Relaxed structures from a DFT study of the aqueous cleavage of the Si-Si bond of SiH3-SiH3 (a cluster model of silicon) by HF with acetic acid; 3 further explicit waters, its parts already together

They can include metastable forms and fragments. Learned potentials proposed many of the starting structures.

The reactants' complex (2 C, 1 F, 17 H, 5 O and 2 Si atoms, singlet), relaxed in B3LYP-D4 in a continuum of water:
27
pbc="F F F"
Si 0.142 -2.211 -0.976
Si 2.189 -2.124 0.168
F 1.359 0.73 -2.364
C -0.833 -0.897 3.048
C -0.542 0.178 2.045
O -1.624 0.696 1.494
O 0.601 0.519 1.743
O 1.277 2.054 -0.364
O -1.357 1.046 -2.788
O -1.414 2.46 -0.472
H -0.736 -1.068 -0.631
H 0.36 -2.23 -2.446
H -0.565 -3.466 -0.602
H 2.885 -0.83 -0.033
H 3.073 -3.209 -0.341
H 1.986 -2.346 1.622
H 1.354 1.284 -1.485
H -1.067 -1.821 2.492
H 0.043 -1.078 3.682
H -1.712 -0.641 3.655
H -1.444 1.376 0.771
H 0.408 2.509 -0.455
H 1.11 1.463 0.417
H -0.391 0.874 -2.782
H -1.519 1.553 -3.598
H -2.065 3.178 -0.452
H -1.518 2.002 -1.348

The products' complex (2 C, 1 F, 17 H, 5 O and 2 Si atoms, singlet), relaxed in B3LYP-D4 in a continuum of water:
27
pbc="F F F"
Si 1.627 1.904 -0.234
Si 1.366 -2.854 -0.887
F 2.351 2.274 1.232
C 0.009 -1.269 2.747
C -0.809 -0.587 1.691
O -1.06 0.682 1.953
O -1.194 -1.151 0.667
O 0.665 1.32 -2.266
O -2.477 2.009 0.182
O -1.714 0.154 -1.666
H 1.379 0.468 -0.039
H 0.463 2.808 -0.179
H 2.71 2.286 -1.16
H 0.351 -3.846 -0.457
H 0.75 -1.865 -1.8
H 1.936 -2.171 0.297
H -1.608 1.144 1.235
H 0.044 -2.35 2.57
H -0.398 -1.052 3.745
H 1.032 -0.86 2.71
H -2.335 1.485 -0.641
H 0.485 2.087 -2.832
H 2.456 -3.563 -1.606
H -2.027 2.854 0.025
H -0.216 0.886 -2.126
H -2.219 -0.384 -2.294
H -1.567 -0.409 -0.866
